Relaxed structures from a DFT study of OH adsorbed on β-Si3N4(0001) with 6.0 F and 6.0 NH per nm²

They can include metastable forms and reference structures, such as a clean host or a free molecule. Learned potentials proposed many of the starting structures, and made any amorphous part.

A slab (F9H28N60OSi45, net moment 1 μB), relaxed in r2SCAN+rVV10 with the first 60 atoms held:
143
Lattice="13.1581 0 0 -6.5791 11.3953 0 0 0 25" pbc="T T F"
H 10.907 0.976 5
H 6.859 1.361 5
H 1.971 1.461 5
H 4.328 4.775 5
H 0.28 5.159 5
H 8.55 5.26 5
H -2.251 8.573 5
H 6.859 8.957 5
H 1.971 9.058 5
H 4.546 1.866 5.36
H -0.657 2.727 5.36
H 9.268 3.005 5.359
H -2.033 5.664 5.36
H 5.922 6.525 5.36
H 2.689 6.803 5.359
H 4.546 9.463 5.36
H -0.657 10.323 5.36
H -3.89 10.602 5.359
N 8.772 0 6.197
Si 10.487 0.212 6.197
Si 7.731 1.379 6.197
Si 1.52 2.207 6.197
N -0.203 2.392 6.197
N 4.609 2.426 6.197
N 8.752 2.779 6.197
N 2.193 3.798 6.197
Si 3.908 4.011 6.197
Si 1.152 5.177 6.197
Si 8.099 6.006 6.197
N -1.97 6.225 6.197
N 6.376 6.191 6.197
N 2.173 6.577 6.197
N -4.386 7.597 6.197
Si -2.672 7.809 6.197
Si 7.731 8.975 6.197
Si 1.52 9.804 6.197
N -0.203 9.989 6.197
N 4.609 10.023 6.197
N -4.406 10.375 6.197
N 4.386 0 7.649
N 10.985 1.02 7.649
N 1.97 1.372 7.649
N 6.782 1.406 7.649
Si 5.059 1.591 7.649
Si -1.152 2.42 7.649
Si 9.251 3.586 7.649
N -2.193 3.799 7.649
N 4.406 4.818 7.649
N 0.203 5.205 7.649
N 8.549 5.171 7.649
Si -1.52 5.389 7.649
Si 5.427 6.218 7.649
Si 2.672 7.384 7.649
N 4.386 7.597 7.649
N -2.173 8.617 7.649
N 1.97 8.969 7.649
N 6.782 9.003 7.649
Si 5.059 9.188 7.649
Si -1.152 10.017 7.649
Si -3.908 11.183 7.649
N 8.769 0.006 9.091
Si 10.484 0.202 9.089
Si 7.738 1.392 9.092
Si 1.511 2.211 9.089
N -0.218 2.39 9.103
N 4.619 2.419 9.102
N 8.758 2.799 9.107
N 2.186 3.799 9.088
Si 3.904 4.004 9.098
Si 1.15 5.187 9.128
Si 8.087 6.007 9.094
N -1.943 6.212 9.116
N 6.357 6.184 9.109
N 2.169 6.592 9.093
N 8.772 7.594 9.099
Si -2.666 7.793 9.092
Si 7.737 8.977 9.092
Si 1.509 9.815 9.086
N -0.219 9.985 9.102
N 4.616 10.013 9.101
N -4.404 10.384 9.1
N 10.938 1.029 10.529
N 2.004 1.391 10.519
N 6.793 1.375 10.534
N 4.347 4.829 10.542
N 8.592 5.205 10.535
N -2.224 8.641 10.527
N 2.003 9.015 10.527
N 6.779 8.958 10.532
Si 5.072 1.594 10.571
Si -1.158 2.398 10.575
Si 9.262 3.609 10.572
N 0.255 5.185 10.606
Si -1.47 5.383 10.599
Si 5.399 6.202 10.576
Si 2.64 7.4 10.555
Si 5.059 9.177 10.568
Si -1.165 10.008 10.568
Si -3.909 11.193 10.564
N 4.388 0.003 10.662
N -2.177 3.796 10.676
N 4.365 7.593 10.655
N -0.141 2.261 11.934
N 4.623 2.509 11.936
N 8.693 2.754 11.942
N 6.425 6.131 11.942
N -1.995 6.323 11.932
N 2.021 6.613 11.92
N -0.144 9.95 11.939
N 4.601 10.094 11.939
N -4.474 10.334 11.931
Si 10.462 0.231 11.98
Si 7.729 1.363 11.979
Si 1.551 2.208 11.969
Si 3.87 4.034 12.019
Si 8.111 6.016 11.984
Si -2.722 7.846 11.972
Si 7.707 8.952 11.984
Si 1.544 9.828 11.975
N 8.769 0.011 12.119
N 2.181 3.77 12.101
N 8.748 7.601 12.123
Si 1.196 5.166 12.376
H 4.723 2.018 12.817
H -0.587 2.574 12.788
H 9.106 3.058 12.816
H -1.87 5.844 12.815
H 5.906 6.045 12.813
H 2.36 7.067 12.761
H 4.661 9.583 12.812
H -0.616 10.143 12.814
H -4.107 10.676 12.811
F -0.24 4.769 13.033
F 2.059 1.366 13.228
F -2.255 8.686 13.242
F 10.915 1.064 13.257
F 6.775 1.344 13.255
O 4.332 4.896 13.328
F 8.599 5.198 13.258
F 2.038 9.03 13.262
F 6.76 8.963 13.261
H 3.562 5.136 13.874
F 1.741 5.438 13.968

A slab (F9H28N60OSi45, net moment 1 μB), relaxed in r2SCAN+rVV10 with the first 60 atoms held:
143
Lattice="13.1581 0 0 -6.5791 11.3953 0 0 0 25" pbc="T T F"
H 10.907 0.976 5
H 6.859 1.361 5
H 1.971 1.461 5
H 4.328 4.775 5
H 0.28 5.159 5
H 8.55 5.26 5
H -2.251 8.573 5
H 6.859 8.957 5
H 1.971 9.058 5
H 4.546 1.866 5.36
H -0.657 2.727 5.36
H 9.268 3.005 5.359
H -2.033 5.664 5.36
H 5.922 6.525 5.36
H 2.689 6.803 5.359
H 4.546 9.463 5.36
H -0.657 10.323 5.36
H -3.89 10.602 5.359
N 8.772 0 6.197
Si 10.487 0.212 6.197
Si 7.731 1.379 6.197
Si 1.52 2.207 6.197
N -0.203 2.392 6.197
N 4.609 2.426 6.197
N 8.752 2.779 6.197
N 2.193 3.798 6.197
Si 3.908 4.011 6.197
Si 1.152 5.177 6.197
Si 8.099 6.006 6.197
N -1.97 6.225 6.197
N 6.376 6.191 6.197
N 2.173 6.577 6.197
N -4.386 7.597 6.197
Si -2.672 7.809 6.197
Si 7.731 8.975 6.197
Si 1.52 9.804 6.197
N -0.203 9.989 6.197
N 4.609 10.023 6.197
N -4.406 10.375 6.197
N 4.386 0 7.649
N 10.985 1.02 7.649
N 1.97 1.372 7.649
N 6.782 1.406 7.649
Si 5.059 1.591 7.649
Si -1.152 2.42 7.649
Si 9.251 3.586 7.649
N -2.193 3.799 7.649
N 4.406 4.818 7.649
N 0.203 5.205 7.649
N 8.549 5.171 7.649
Si -1.52 5.389 7.649
Si 5.427 6.218 7.649
Si 2.672 7.384 7.649
N 4.386 7.597 7.649
N -2.173 8.617 7.649
N 1.97 8.969 7.649
N 6.782 9.003 7.649
Si 5.059 9.188 7.649
Si -1.152 10.017 7.649
Si -3.908 11.183 7.649
N 8.779 0.003 9.106
Si 10.498 0.198 9.094
Si 7.743 1.387 9.091
Si 1.51 2.214 9.092
N -0.219 2.39 9.106
N 4.624 2.417 9.102
N 8.759 2.795 9.107
N 2.193 3.802 9.104
Si 3.911 4.001 9.095
Si 1.157 5.186 9.095
Si 8.082 6.008 9.096
N -1.963 6.214 9.105
N 6.358 6.185 9.102
N 2.166 6.597 9.101
N 8.76 7.602 9.112
Si -2.676 7.799 9.092
Si 7.73 8.993 9.099
Si 1.517 9.81 9.095
N -0.213 9.978 9.104
N 4.616 10.008 9.087
N -4.406 10.395 9.103
N 10.971 1.015 10.548
N 1.995 1.403 10.535
N 6.8 1.367 10.536
N 4.379 4.817 10.543
N 0.219 5.185 10.546
N 8.552 5.196 10.548
N -2.216 8.624 10.534
N 4.388 0 10.648
Si 5.082 1.583 10.564
Si -1.16 2.412 10.576
Si 9.242 3.608 10.576
Si -1.499 5.393 10.575
Si 5.415 6.201 10.572
Si 2.661 7.392 10.57
N 4.377 7.59 10.624
N 2.009 9.003 10.551
N 6.78 9.007 10.557
Si 5.055 9.173 10.557
Si -1.171 10.001 10.562
Si -3.909 11.207 10.564
N -2.194 3.803 10.674
N -0.136 2.362 11.947
N 4.609 2.478 11.938
N 8.703 2.729 11.945
N -1.975 6.302 11.946
N -0.161 9.951 11.938
N -4.446 10.349 11.938
Si 10.458 0.195 11.983
Si 7.735 1.34 11.98
Si 1.551 2.225 11.982
Si 3.898 4.013 11.992
Si 1.166 5.162 11.99
Si 8.095 6.029 11.991
N 6.415 6.197 11.954
N 2.142 6.543 11.956
Si -2.705 7.829 11.981
Si 7.733 8.972 12.001
Si 1.518 9.801 12
N 4.581 10.033 11.959
N 2.201 3.801 12.134
N 8.761 7.605 12.133
N 2.191 11.374 12.134
H 4.669 1.967 12.81
H -0.601 2.602 12.814
H 9.128 3.023 12.816
H -1.941 5.782 12.815
H 5.921 6.551 12.778
H 2.708 6.777 12.774
H -0.641 10.127 12.813
H -4.031 10.657 12.808
F 10.953 1.033 13.244
F 6.779 1.322 13.255
F 2.043 1.399 13.254
F 4.379 4.789 13.287
F 0.195 5.132 13.255
F 8.604 5.2 13.254
F -2.239 8.668 13.255
F 1.957 9 13.294
F 6.836 9.018 13.307
H 4.547 8.482 13.416
O 4.428 7.568 13.728
H 4.438 7.626 14.687

A slab (F9H27N60Si45), relaxed in r2SCAN+rVV10 with the first 60 atoms held:
141
Lattice="13.1581 0 0 -6.5791 11.3953 0 0 0 25" pbc="T T F"
H 10.907 0.976 5
H 6.859 1.361 5
H 1.971 1.461 5
H 4.328 4.775 5
H 0.28 5.159 5
H 8.55 5.26 5
H -2.251 8.573 5
H 6.859 8.957 5
H 1.971 9.058 5
H 4.546 1.866 5.36
H -0.657 2.727 5.36
H 9.268 3.005 5.359
H -2.033 5.664 5.36
H 5.922 6.525 5.36
H 2.689 6.803 5.359
H 4.546 9.463 5.36
H -0.657 10.323 5.36
H -3.89 10.602 5.359
N 8.772 0 6.197
Si 10.487 0.212 6.197
Si 7.731 1.379 6.197
Si 1.52 2.207 6.197
N -0.203 2.392 6.197
N 4.609 2.426 6.197
N 8.752 2.779 6.197
N 2.193 3.798 6.197
Si 3.908 4.011 6.197
Si 1.152 5.177 6.197
Si 8.099 6.006 6.197
N -1.97 6.225 6.197
N 6.376 6.191 6.197
N 2.173 6.577 6.197
N -4.386 7.597 6.197
Si -2.672 7.809 6.197
Si 7.731 8.975 6.197
Si 1.52 9.804 6.197
N -0.203 9.989 6.197
N 4.609 10.023 6.197
N -4.406 10.375 6.197
N 4.386 0 7.649
N 10.985 1.02 7.649
N 1.97 1.372 7.649
N 6.782 1.406 7.649
Si 5.059 1.591 7.649
Si -1.152 2.42 7.649
Si 9.251 3.586 7.649
N -2.193 3.799 7.649
N 4.406 4.818 7.649
N 0.203 5.205 7.649
N 8.549 5.171 7.649
Si -1.52 5.389 7.649
Si 5.427 6.218 7.649
Si 2.672 7.384 7.649
N 4.386 7.597 7.649
N -2.173 8.617 7.649
N 1.97 8.969 7.649
N 6.782 9.003 7.649
Si 5.059 9.188 7.649
Si -1.152 10.017 7.649
Si -3.908 11.183 7.649
Si 3.887 3.993 9.043
N 8.761 -0.001 9.096
Si 10.476 0.203 9.087
Si 7.744 1.392 9.089
Si 1.497 2.205 9.098
N -0.225 2.373 9.106
N 4.619 2.419 9.101
N 8.756 2.798 9.105
N 2.185 3.794 9.131
Si 8.087 6.003 9.098
N -1.95 6.207 9.114
N 6.353 6.173 9.109
N 2.186 6.586 9.088
N 8.768 7.591 9.104
Si -2.666 7.785 9.091
Si 7.738 8.978 9.091
Si 1.503 9.806 9.091
N -0.227 9.986 9.109
N 4.613 10.016 9.097
N -4.409 10.393 9.104
Si 1.131 5.202 9.156
N 10.918 1.03 10.527
N 1.995 1.398 10.548
N 6.794 1.388 10.534
N 4.353 4.832 10.499
N 8.536 5.183 10.549
N -2.243 8.64 10.53
N 1.988 8.994 10.53
N 6.778 8.969 10.528
Si 5.092 1.577 10.552
Si -1.179 2.397 10.569
Si 9.254 3.604 10.577
N 0.252 5.211 10.622
Si -1.452 5.391 10.607
Si 5.409 6.222 10.57
Si 2.648 7.39 10.553
Si 5.061 9.192 10.562
Si -1.172 9.993 10.574
Si -3.92 11.193 10.571
N 4.382 0.008 10.685
N -2.187 3.802 10.675
N 4.379 7.6 10.66
Si 3.678 3.896 11.708
N 4.587 2.519 11.935
N -2.026 6.32 11.938
N 2.16 6.515 11.913
N -0.154 9.936 11.946
N 4.595 10.1 11.936
N -4.485 10.338 11.944
Si 10.445 0.233 11.977
Si 7.723 1.354 11.987
N -0.189 2.214 11.954
Si 1.48 2.151 12.009
N 8.692 2.74 11.95
Si 8.093 6.005 11.993
N 6.383 6.119 11.981
Si -2.743 7.838 11.971
Si 7.698 8.956 11.977
Si 1.534 9.806 11.978
N 8.72 7.595 12.134
N 2.172 11.39 12.127
N 2.118 3.758 12.211
Si 1.087 5.213 12.347
H 4.4 1.959 12.759
H -0.623 2.629 12.771
H 9.156 3.005 12.811
H -1.982 5.804 12.807
H 5.984 6.616 12.771
H 2.551 6.909 12.762
H 4.609 9.577 12.803
H -0.622 10.139 12.821
H -4.033 10.604 12.81
F -0.349 4.659 12.949
F 6.732 1.343 13.234
F -2.298 8.703 13.237
F 6.726 8.927 13.242
F 10.879 1.06 13.265
F 2.053 1.347 13.262
F 8.592 5.195 13.268
F 2.035 8.993 13.251
F 1.468 5.546 13.937
